Relaxed structures from a DFT study of AlFI3 adsorbed on Al/Ir-terminated IrAl(110)

They can include metastable forms and reference structures, such as a clean host or a free molecule. Learned potentials proposed many of the starting structures, and made any amorphous part.

A slab (Al33FI3Ir32), relaxed in rev-vdW-DF2 with the first 32 atoms held:
69
Lattice="10.4141 0 0 -3.4714 9.8185 0 0 0 25" pbc="T T F"
Ir 0.868 1.227 6
Al 3.471 1.227 6
Ir 6.075 1.227 6
Al 8.678 1.227 6
Al 0 3.682 6
Ir 2.603 3.682 6
Al 5.207 3.682 6
Ir 7.81 3.682 6
Ir -0.868 6.136 6
Al 1.736 6.136 6
Ir 4.339 6.136 6
Al 6.943 6.136 6
Al -1.736 8.591 6
Ir 0.868 8.591 6
Al 3.471 8.591 6
Ir 6.075 8.591 6
Al 0 0 8.126
Ir 2.603 0 8.126
Al 5.207 0 8.126
Ir 7.81 0 8.126
Ir -0.868 2.455 8.126
Al 1.736 2.455 8.126
Ir 4.339 2.455 8.126
Al 6.943 2.455 8.126
Al -1.736 4.909 8.126
Ir 0.868 4.909 8.126
Al 3.471 4.909 8.126
Ir 6.075 4.909 8.126
Ir -2.603 7.364 8.126
Al 0 7.364 8.126
Ir 2.603 7.364 8.126
Al 5.207 7.364 8.126
Ir 0.899 1.207 10.206
Ir 6.057 1.25 10.231
Al 8.688 1.221 10.243
Ir 2.64 3.656 10.226
Ir 7.783 3.691 10.231
Ir -0.88 6.147 10.204
Al 1.738 6.135 10.248
Ir 4.376 6.111 10.226
Ir 0.854 8.599 10.204
Ir 6.105 8.569 10.206
Al 3.48 1.224 10.253
Al 0.004 3.682 10.255
Al 5.211 3.679 10.336
Al 6.949 6.129 10.253
Al -1.726 8.584 10.289
Al 3.472 8.587 10.256
Ir -0.839 2.418 12.247
Ir 4.383 9.803 12.247
Ir 2.707 0.006 12.316
Ir 0.894 4.914 12.257
Ir 2.607 7.337 12.257
Ir 7.839 7.264 12.316
Ir 4.372 2.411 12.44
Ir 6.126 4.892 12.441
Al -3.444 9.799 12.431
Al 7.035 2.389 12.538
Al 1.675 2.506 12.458
Al -1.637 4.835 12.468
Al 3.442 4.93 12.474
Al 0.034 7.339 12.51
Al 5.138 7.404 12.457
Al 1.838 9.75 12.469
Al 5.321 3.602 14.482
I 3.003 1.279 14.743
I 6.737 6.561 14.742
F 4.247 4.36 15.529
I 7.13 2.323 15.78

A slab (Al33FI3Ir32), relaxed in rev-vdW-DF2 with the first 32 atoms held:
69
Lattice="10.4141 0 0 -3.4714 9.8185 0 0 0 25" pbc="T T F"
Ir 0.868 1.227 6
Al 3.471 1.227 6
Ir 6.075 1.227 6
Al 8.678 1.227 6
Al 0 3.682 6
Ir 2.603 3.682 6
Al 5.207 3.682 6
Ir 7.81 3.682 6
Ir -0.868 6.136 6
Al 1.736 6.136 6
Ir 4.339 6.136 6
Al 6.943 6.136 6
Al -1.736 8.591 6
Ir 0.868 8.591 6
Al 3.471 8.591 6
Ir 6.075 8.591 6
Al 0 0 8.126
Ir 2.603 0 8.126
Al 5.207 0 8.126
Ir 7.81 0 8.126
Ir -0.868 2.455 8.126
Al 1.736 2.455 8.126
Ir 4.339 2.455 8.126
Al 6.943 2.455 8.126
Al -1.736 4.909 8.126
Ir 0.868 4.909 8.126
Al 3.471 4.909 8.126
Ir 6.075 4.909 8.126
Ir -2.603 7.364 8.126
Al 0 7.364 8.126
Ir 2.603 7.364 8.126
Al 5.207 7.364 8.126
Ir 0.894 1.214 10.215
Ir 6.058 1.237 10.212
Ir 2.607 3.666 10.222
Ir 7.795 3.694 10.212
Ir -0.864 6.126 10.204
Al 1.75 6.126 10.242
Ir 4.356 6.138 10.222
Ir 0.879 8.591 10.204
Ir 6.097 8.57 10.214
Al 3.48 1.235 10.264
Al 8.679 1.227 10.252
Al -0.001 3.663 10.288
Al 5.218 3.674 10.315
Al 6.938 6.124 10.265
Al -1.733 8.589 10.253
Al 3.49 8.598 10.288
Ir 7.846 0.026 12.281
Ir 9.532 2.413 12.281
Ir 0.98 4.889 12.302
Al 0.026 7.345 12.334
Ir 2.661 7.265 12.301
Ir -2.552 7.369 12.303
Ir -0.858 9.764 12.303
Ir 4.384 2.342 12.351
Al 3.58 4.832 12.39
Ir 6.194 4.901 12.353
Al 10.393 0.014 12.466
Al -1.651 4.878 12.469
Al 1.795 9.749 12.468
Al 1.689 2.413 12.594
Al 6.966 2.436 12.568
Al 5.232 7.421 12.595
Al -1.651 8.522 14.274
I 1.414 6.363 14.661
I 3.396 2.48 14.915
I 5.706 5.767 14.919
F -1.676 8.55 15.932

A slab (Al33FI3Ir32), relaxed in rev-vdW-DF2 with the first 32 atoms held:
69
Lattice="10.4141 0 0 -3.4714 9.8185 0 0 0 25" pbc="T T F"
Ir 0.868 1.227 6
Al 3.471 1.227 6
Ir 6.075 1.227 6
Al 8.678 1.227 6
Al 0 3.682 6
Ir 2.603 3.682 6
Al 5.207 3.682 6
Ir 7.81 3.682 6
Ir -0.868 6.136 6
Al 1.736 6.136 6
Ir 4.339 6.136 6
Al 6.943 6.136 6
Al -1.736 8.591 6
Ir 0.868 8.591 6
Al 3.471 8.591 6
Ir 6.075 8.591 6
Al 0 0 8.126
Ir 2.603 0 8.126
Al 5.207 0 8.126
Ir 7.81 0 8.126
Ir -0.868 2.455 8.126
Al 1.736 2.455 8.126
Ir 4.339 2.455 8.126
Al 6.943 2.455 8.126
Al -1.736 4.909 8.126
Ir 0.868 4.909 8.126
Al 3.471 4.909 8.126
Ir 6.075 4.909 8.126
Ir -2.603 7.364 8.126
Al 0 7.364 8.126
Ir 2.603 7.364 8.126
Al 5.207 7.364 8.126
Ir 0.828 1.25 10.233
Ir 6.099 1.218 10.222
Al -0.006 3.685 10.246
Ir 2.575 3.702 10.207
Al 5.197 3.689 10.243
Ir 7.827 3.662 10.222
Ir -0.856 6.131 10.201
Ir 4.31 6.156 10.207
Ir 0.877 8.582 10.201
Al 3.467 8.595 10.246
Ir 6.04 8.621 10.233
Al 3.466 1.231 10.257
Al 8.682 1.225 10.346
Al 1.725 6.144 10.284
Al 6.937 6.14 10.257
Al -1.747 8.599 10.251
Ir 2.57 0.001 12.255
Ir 4.312 2.503 12.252
Ir 0.762 4.909 12.307
Ir 6.021 4.918 12.252
Ir 7.798 7.394 12.255
Ir 2.567 7.463 12.306
Ir 7.728 0.021 12.428
Al 1.793 2.406 12.44
Ir 9.499 2.523 12.427
Al 3.44 4.931 12.439
Al 5.271 7.325 12.44
Al 5.099 0.084 12.471
Al 6.855 2.516 12.485
Al 8.563 4.982 12.471
Al -0.04 7.392 12.494
Al -3.399 9.767 12.749
Al 8.673 1.233 14.426
F 10.123 0.204 14.673
I 0.472 3.65 14.739
I 3.66 8.156 14.737
I 7.593 1.992 16.55
